Relaxed structures: P63/mmc Hf(0001) on P63/mcm Zr5Ge3(0001)

7 cells of Hf(0001) on 1 of Zr5Ge3(0001), with [1-540] along [11-20]; the film is strained by −4.3% and −4.3% in the plane and +1.7% along its normal. The learned potential PET-MAD placed the film on the substrate, for up to three pairs of terminations. DFT then relaxed up to 6 Å on each side of the interface, with the rest of the substrate held and the rest of the film rigid, and the same atoms of each slab alone.

The interface (Ge15Hf35Zr25), relaxed in r2SCAN+rVV10:
75
Lattice="8.0616 0 0 -4.0308 6.9815 0 0 0 38.4" pbc="T T F"
Zr 4.03 2.328 6.63
Zr 0.001 4.653 6.63
Ge 4.882 0 7.86
Ge 1.59 2.753 7.861
Ge -2.44 4.226 7.861
Zr 2.012 0 8.171
Zr -1.006 1.746 8.172
Zr 3.022 5.234 8.169
Zr 4.031 2.327 9.386
Zr 0 4.654 9.384
Zr 6.009 0.001 10.78
Zr 1.026 1.78 10.78
Ge 6.489 2.721 10.786
Ge 2.459 4.261 10.786
Zr 5.054 5.204 10.777
Ge -0.892 6.98 10.787
Zr 4.031 2.327 12.196
Zr 0 4.654 12.196
Zr 2.047 0 13.594
Ge 4.935 0 13.594
Zr -1.024 1.773 13.594
Ge 1.563 2.708 13.594
Ge -2.468 4.274 13.594
Zr 3.007 5.209 13.594
Zr 4.036 2.315 14.988
Zr -0.009 4.651 15.032
Zr 1.027 1.764 16.431
Ge -1.552 2.72 16.381
Ge 2.44 4.249 16.377
Zr 5.07 5.171 16.435
Ge -0.893 6.96 16.382
Zr 1.963 6.979 16.435
Zr 4.031 2.308 17.768
Zr -0.002 4.649 18.035
Zr 7.077 1.701 19.023
Zr 3.05 5.302 19.012
Zr -2.068 6.957 19.037
Ge 5.563 4.172 19.242
Ge 4.87 0.048 19.281
Ge 1.651 2.73 19.252
Hf 4.03 2.333 20.855
Hf -1.141 3.318 21.614
Hf 1.746 4.357 21.618
Hf 6.377 0.377 21.689
Hf 1.161 1.288 21.681
Hf 4.56 5.34 21.67
Hf -0.615 6.343 21.675
Hf 2.366 2.658 24.049
Hf 5.156 3.609 24.024
Hf 4.586 0.71 24.079
Hf 0.009 4.651 24.124
Hf -0.538 1.689 24.215
Hf 2.855 5.684 24.208
Hf -2.318 6.616 24.226
Hf 6.348 0.34 26.768
Hf 1.166 1.337 26.768
Hf 4.045 2.335 26.768
Hf -1.138 3.332 26.768
Hf 1.742 4.33 26.768
Hf 4.621 5.327 26.768
Hf -0.562 6.324 26.768
Hf 4.619 0.667 29.364
Hf -0.563 1.664 29.364
Hf 2.316 2.662 29.364
Hf 5.195 3.659 29.364
Hf 0.013 4.656 29.364
Hf 2.892 5.654 29.364
Hf -2.291 6.651 29.364
Hf 6.35 0.333 31.848
Hf 1.167 1.33 31.848
Hf 4.046 2.328 31.848
Hf -1.136 3.325 31.848
Hf 1.743 4.322 31.848
Hf 4.622 5.32 31.848
Hf -0.56 6.317 31.848

The strained slab of P63/mmc Hf(0001) alone (Hf35), relaxed in r2SCAN+rVV10:
35
Lattice="8.0616 0 0 -4.0308 6.9815 0 0 0 24" pbc="T T F"
Hf 6.316 0.349 6.91
Hf 1.134 1.346 6.91
Hf 4.013 2.344 6.91
Hf -1.17 3.341 6.91
Hf 1.709 4.338 6.91
Hf 4.588 5.336 6.91
Hf -0.594 6.333 6.91
Hf 4.614 0.687 9.347
Hf -0.569 1.684 9.347
Hf 2.31 2.682 9.347
Hf 5.19 3.679 9.347
Hf 0.007 4.676 9.347
Hf 2.886 5.674 9.347
Hf -2.296 6.671 9.347
Hf 6.346 0.316 11.997
Hf 1.163 1.313 11.997
Hf 4.042 2.31 11.997
Hf -1.14 3.308 11.997
Hf 1.739 4.305 11.997
Hf 4.618 5.302 11.997
Hf -0.565 6.3 11.997
Hf 4.616 0.642 14.594
Hf -0.566 1.64 14.594
Hf 2.313 2.637 14.594
Hf 5.192 3.634 14.594
Hf 0.01 4.632 14.594
Hf 2.889 5.629 14.594
Hf -2.294 6.626 14.594
Hf 6.347 0.308 17.078
Hf 1.164 1.306 17.078
Hf 4.043 2.303 17.078
Hf -1.139 3.3 17.078
Hf 1.74 4.298 17.078
Hf 4.619 5.295 17.078
Hf -0.563 6.293 17.078

The interface (Ge15Hf35Zr25), relaxed in r2SCAN+rVV10:
75
Lattice="8.0616 0 0 -4.0308 6.9815 0 0 0 40.32" pbc="T T F"
Zr 0.008 4.654 7.393
Ge 1.553 2.762 8.674
Ge -2.413 4.254 8.661
Ge 0.869 6.943 8.672
Zr 1.997 0.006 8.879
Zr 7.061 1.725 8.88
Zr 3.036 5.244 8.882
Zr 4.03 2.326 9.917
Zr 0 4.657 10.147
Ge 3.145 0.024 11.489
Zr 1.014 1.779 11.503
Ge 6.465 2.717 11.486
Ge 2.478 4.243 11.491
Zr -3.003 5.215 11.496
Zr 1.983 6.975 11.502
Zr 4.031 2.327 12.911
Zr 0 4.654 12.911
Zr 2.047 0 14.309
Ge 4.935 0 14.309
Zr -1.024 1.773 14.309
Ge 1.563 2.708 14.309
Ge -2.468 4.274 14.309
Zr 3.007 5.209 14.309
Zr 4.033 2.326 15.708
Zr -0.006 4.652 15.715
Zr 1.007 1.744 17.104
Ge 6.497 2.696 17.106
Ge 2.454 4.252 17.119
Zr 5.056 5.189 17.126
Ge -0.914 6.978 17.105
Zr 1.963 6.975 17.119
Zr 4.036 2.317 18.494
Zr -0.018 4.654 18.494
Zr 7.047 1.738 19.885
Ge 1.591 2.716 19.94
Zr 3.018 5.24 19.895
Zr -2.005 6.956 19.878
Ge 4.877 0.012 20.034
Ge 5.599 4.189 20.054
Zr 0.054 4.637 21.276
Hf 3.952 2.329 21.385
Hf 0.849 1.474 22.515
Hf 4.831 5.44 22.56
Hf 2.238 6.98 22.63
Hf -1.646 2.945 22.931
Hf -0.698 6.913 23.04
Hf 2.269 4.031 23.117
Hf -0.11 4.562 25.005
Hf -0.677 1.523 25.41
Hf 4.968 3.543 25.391
Hf -2.42 6.519 25.41
Hf 2.216 2.411 25.497
Hf 2.811 5.517 25.497
Hf 4.568 0.581 25.561
Hf 6.253 0.19 28.016
Hf 1.07 1.188 28.016
Hf 3.949 2.185 28.016
Hf -1.233 3.182 28.016
Hf 1.646 4.18 28.016
Hf 4.525 5.177 28.016
Hf -0.657 6.174 28.016
Hf 4.524 0.517 30.613
Hf -0.659 1.514 30.613
Hf 2.22 2.512 30.613
Hf 5.099 3.509 30.613
Hf -0.083 4.506 30.613
Hf 2.796 5.504 30.613
Hf -2.386 6.501 30.613
Hf 6.254 0.183 33.097
Hf 1.071 1.181 33.097
Hf 3.951 2.178 33.097
Hf -1.232 3.175 33.097
Hf 1.647 4.173 33.097
Hf 4.526 5.17 33.097
Hf -0.656 6.167 33.097

The interface (Ge15Hf35Zr25), relaxed in r2SCAN+rVV10:
75
Lattice="8.0616 0 0 -4.0308 6.9815 0 0 0 38.4" pbc="T T F"
Ge 1.561 2.698 6.743
Ge -2.471 4.28 6.745
Ge 0.918 6.981 6.747
Zr 2.023 0 6.796
Zr -1.01 1.754 6.798
Zr 3.017 5.227 6.8
Zr 4.03 2.327 7.924
Zr 0.001 4.654 7.921
Ge 3.156 0 9.444
Ge -1.579 2.736 9.443
Ge 2.452 4.249 9.446
Zr 6.038 0.002 9.511
Zr 1.011 1.754 9.508
Zr 5.04 5.232 9.507
Zr 4.033 2.328 10.868
Zr 0 4.654 10.868
Zr 2.047 0 12.276
Ge 4.935 0 12.276
Zr -1.024 1.773 12.276
Ge 1.563 2.708 12.276
Ge -2.468 4.274 12.276
Zr 3.007 5.209 12.276
Zr 4.031 2.327 13.675
Zr 0 4.654 13.675
Zr 1.012 1.754 15.079
Ge 6.501 2.698 15.069
Ge 2.46 4.256 15.089
Zr 5.058 5.195 15.085
Ge -0.913 6.98 15.07
Zr 1.975 6.973 15.079
Zr 4.044 2.314 16.476
Zr -0.016 4.657 16.462
Zr 2.009 0.016 17.829
Zr 7.027 1.733 17.842
Ge 1.534 2.731 17.909
Ge -2.434 4.288 17.944
Zr 3.047 5.231 17.86
Ge 0.898 6.926 17.936
Zr 4.035 2.321 19.205
Zr 0.007 4.628 19.353
Hf 0.712 1.703 20.599
Hf -2.909 5.543 20.623
Hf 2.204 6.737 20.613
Hf 3.354 0.58 21.44
Hf 5.915 2.599 21.405
Hf 2.851 3.794 21.433
Hf -0.014 4.662 22.007
Hf 0.011 0.054 23.324
Hf 4.713 4.06 23.802
Hf 5.142 0.988 23.861
Hf 2.283 2.091 23.865
Hf -0.618 2.898 24.099
Hf 1.873 5.065 24.089
Hf -1.239 6.131 24.106
Hf 3.445 0.702 26.545
Hf 0.566 1.699 26.545
Hf 5.748 2.696 26.545
Hf 2.869 3.694 26.545
Hf -0.01 4.691 26.545
Hf -2.889 5.688 26.545
Hf 2.293 6.686 26.545
Hf -0.016 0.038 29.142
Hf 5.167 1.036 29.142
Hf 2.288 2.033 29.142
Hf -0.591 3.03 29.142
Hf 4.591 4.028 29.142
Hf 1.712 5.025 29.142
Hf -1.167 6.022 29.142
Hf 3.44 0.706 31.626
Hf 0.56 1.704 31.626
Hf 5.743 2.701 31.626
Hf 2.864 3.698 31.626
Hf -0.015 4.696 31.626
Hf -2.895 5.693 31.626
Hf 2.288 6.69 31.626
